Relaxed structures from a DFT study of these cases:
- Pt in place of one Ir atom in the top plane of the stepped Ir(211) surface
- Pt in place of one Ir atom 0.7 Å below the stepped Ir(211) surface
- Pt in place of one Ir atom 2.2 Å below the stepped Ir(211) surface
- Pt in place of one Ir atom 4.6 Å below the stepped Ir(211) surface

They can include metastable forms, forms that only their symmetry keeps from distorting, and reference structures, such as a clean host or a free molecule. Many lattices were held, and may come from another functional. Learned potentials proposed many of the starting structures, and made any amorphous part.

A slab (55 Ir and 1 Pt atoms), relaxed in rev-vdW-DF2 with the first 16 atoms held:
56
Lattice="8.6346 0 0 -1.7269 8.4602 0 0 0 23.7" pbc="T T F"
Ir 4.317 1.762 5.5
Ir 6.044 3.878 5.5
Ir -0.864 5.993 5.5
Ir 0.864 8.108 5.5
Ir 6.908 1.41 6.288
Ir 0 3.525 6.288
Ir 1.727 5.64 6.288
Ir 3.454 7.755 6.288
Ir 0.864 1.058 7.076
Ir 2.59 3.173 7.076
Ir 4.317 5.288 7.076
Ir 6.044 7.403 7.076
Ir 3.454 0.705 7.865
Ir 5.181 2.82 7.865
Ir 6.908 4.935 7.865
Ir 0 7.05 7.865
Ir 6.063 0.335 8.622
Ir 7.79 2.451 8.626
Ir 0.883 4.568 8.626
Ir 2.611 6.682 8.622
Ir 1.739 2.105 9.431
Ir 3.464 4.221 9.43
Ir 5.192 6.336 9.432
Ir -1.716 8.452 9.431
Ir 4.325 1.755 10.202
Ir 6.052 3.869 10.202
Ir -0.854 5.987 10.202
Ir 0.872 8.101 10.202
Ir 6.914 1.402 10.983
Ir 0.005 3.52 10.982
Ir 1.736 5.635 10.983
Ir 3.461 7.749 10.984
Ir 0.869 1.055 11.789
Ir 2.593 3.167 11.789
Ir 4.322 5.282 11.788
Ir 6.05 7.399 11.788
Ir 5.174 2.821 12.538
Ir 6.9 4.941 12.538
Ir -0.003 7.056 12.538
Ir 3.45 0.707 12.552
Ir 6.072 0.333 13.319
Ir 7.793 2.448 13.323
Ir 0.886 4.565 13.323
Ir 2.614 6.674 13.318
Ir 1.742 2.102 14.21
Ir 3.468 4.217 14.2
Ir 5.208 6.322 14.173
Ir -1.712 8.448 14.2
Ir 4.317 1.785 14.856
Ir 6.044 3.876 14.859
Ir -0.863 5.992 14.859
Ir 0.841 8.103 14.856
Ir 6.867 1.476 15.57
Ir -0.06 3.574 15.566
Ir 1.654 5.666 15.569
Pt 3.414 7.787 15.639

A slab (55 Ir and 1 Pt atoms), relaxed in rev-vdW-DF2 with the first 16 atoms held:
56
Lattice="8.6346 0 0 -1.7269 8.4602 0 0 0 23.7" pbc="T T F"
Ir 4.317 1.762 5.5
Ir 6.044 3.878 5.5
Ir -0.864 5.993 5.5
Ir 0.864 8.108 5.5
Ir 6.908 1.41 6.288
Ir 0 3.525 6.288
Ir 1.727 5.64 6.288
Ir 3.454 7.755 6.288
Ir 0.864 1.058 7.076
Ir 2.59 3.173 7.076
Ir 4.317 5.288 7.076
Ir 6.044 7.403 7.076
Ir 3.454 0.705 7.865
Ir 5.181 2.82 7.865
Ir 6.908 4.935 7.865
Ir 0 7.05 7.865
Ir 6.064 0.336 8.623
Ir 7.791 2.452 8.621
Ir 0.884 4.566 8.621
Ir 2.61 6.681 8.621
Ir 1.738 2.106 9.431
Ir 3.465 4.221 9.431
Ir 5.192 6.336 9.428
Ir -1.716 8.451 9.428
Ir 4.326 1.755 10.205
Ir 6.05 3.87 10.206
Ir -0.859 5.989 10.208
Ir 0.872 8.103 10.206
Ir 6.916 1.403 10.978
Ir 0.008 3.521 10.978
Ir 1.733 5.634 10.978
Ir 3.463 7.749 10.978
Ir 0.866 1.053 11.788
Ir 2.596 3.168 11.791
Ir 4.322 5.286 11.789
Ir 6.049 7.399 11.791
Ir 3.45 0.707 12.538
Ir 5.177 2.823 12.538
Ir 6.901 4.939 12.541
Ir -0.005 7.056 12.54
Ir 6.07 0.331 13.315
Ir 7.794 2.444 13.324
Ir 0.885 4.565 13.32
Ir 2.618 6.68 13.324
Ir 1.72 2.102 14.175
Ir 3.465 4.24 14.176
Ir 5.196 6.334 14.21
Ir -1.713 8.448 14.21
Ir 6.06 3.885 14.858
Ir -0.861 5.991 14.86
Ir 0.859 8.091 14.858
Pt 4.285 1.789 14.968
Ir 6.866 1.447 15.57
Ir -0.052 3.571 15.571
Ir 1.671 5.682 15.571
Ir 3.41 7.788 15.57

A slab (55 Ir and 1 Pt atoms), relaxed in rev-vdW-DF2 with the first 16 atoms held:
56
Lattice="8.6346 0 0 -1.7269 8.4602 0 0 0 23.7" pbc="T T F"
Ir 4.317 1.762 5.5
Ir 6.044 3.878 5.5
Ir -0.864 5.993 5.5
Ir 0.864 8.108 5.5
Ir 6.908 1.41 6.288
Ir 0 3.525 6.288
Ir 1.727 5.64 6.288
Ir 3.454 7.755 6.288
Ir 0.864 1.058 7.076
Ir 2.59 3.173 7.076
Ir 4.317 5.288 7.076
Ir 6.044 7.403 7.076
Ir 3.454 0.705 7.865
Ir 5.181 2.82 7.865
Ir 6.908 4.935 7.865
Ir 0 7.05 7.865
Ir 6.064 0.337 8.622
Ir 7.79 2.451 8.626
Ir 0.882 4.567 8.621
Ir 2.61 6.682 8.626
Ir 1.738 2.108 9.433
Ir 3.463 4.22 9.433
Ir 5.191 6.336 9.431
Ir -1.716 8.452 9.431
Ir 4.327 1.754 10.207
Ir 6.05 3.871 10.202
Ir -0.857 5.987 10.204
Ir 0.871 8.103 10.202
Ir 6.928 1.416 10.965
Ir 0.008 3.52 10.98
Ir 1.733 5.633 10.98
Ir 3.452 7.734 10.965
Ir 0.866 1.052 11.795
Ir 2.595 3.169 11.794
Ir 4.323 5.286 11.795
Ir 6.065 7.385 11.78
Ir 3.434 0.713 12.541
Ir 5.169 2.837 12.542
Ir 6.901 4.94 12.54
Ir -0.007 7.054 12.54
Pt 6.076 0.326 13.296
Ir 7.807 2.464 13.328
Ir 0.888 4.562 13.329
Ir 2.601 6.663 13.328
Ir 1.748 2.104 14.214
Ir 3.469 4.212 14.213
Ir 5.193 6.32 14.227
Ir -1.7 8.453 14.227
Ir 4.325 1.756 14.869
Ir 6.047 3.88 14.857
Ir -0.863 5.992 14.862
Ir 0.862 8.104 14.857
Ir 6.871 1.468 15.578
Ir -0.058 3.568 15.58
Ir 1.672 5.688 15.58
Ir 3.39 7.78 15.578

A slab (55 Ir and 1 Pt atoms), relaxed in rev-vdW-DF2 with the first 16 atoms held:
56
Lattice="8.6346 0 0 -1.7269 8.4602 0 0 0 23.7" pbc="T T F"
Ir 4.317 1.762 5.5
Ir 6.044 3.878 5.5
Ir -0.864 5.993 5.5
Ir 0.864 8.108 5.5
Ir 6.908 1.41 6.288
Ir 0 3.525 6.288
Ir 1.727 5.64 6.288
Ir 3.454 7.755 6.288
Ir 0.864 1.058 7.076
Ir 2.59 3.173 7.076
Ir 4.317 5.288 7.076
Ir 6.044 7.403 7.076
Ir 3.454 0.705 7.865
Ir 5.181 2.82 7.865
Ir 6.908 4.935 7.865
Ir 0 7.05 7.865
Ir 6.066 0.336 8.623
Ir 7.792 2.45 8.623
Ir 0.878 4.558 8.611
Ir 2.617 6.688 8.611
Ir 1.739 2.106 9.436
Ir 3.477 4.211 9.423
Ir 5.192 6.335 9.436
Ir -1.716 8.451 9.432
Ir 4.326 1.755 10.203
Ir 6.053 3.87 10.203
Ir -0.868 5.987 10.2
Ir 0.868 8.113 10.199
Ir 6.917 1.402 10.984
Ir -0.006 3.499 10.984
Pt 1.739 5.63 10.985
Ir 3.478 7.765 10.984
Ir 0.87 1.053 11.796
Ir 2.601 3.152 11.803
Ir 4.339 5.281 11.803
Ir 6.05 7.397 11.796
Ir 3.449 0.707 12.541
Ir 5.178 2.821 12.543
Ir 6.904 4.939 12.541
Ir -0.017 7.063 12.555
Ir 6.074 0.332 13.33
Ir 7.797 2.442 13.33
Ir 0.883 4.554 13.343
Ir 2.622 6.684 13.343
Ir 1.748 2.098 14.209
Ir 3.473 4.214 14.205
Ir 5.202 6.328 14.21
Ir -1.71 8.446 14.199
Ir 4.326 1.758 14.865
Ir 6.05 3.87 14.865
Ir -0.859 5.987 14.868
Ir 0.87 8.104 14.868
Ir 6.857 1.451 15.581
Ir -0.054 3.569 15.571
Ir 1.673 5.684 15.574
Ir 3.4 7.8 15.571
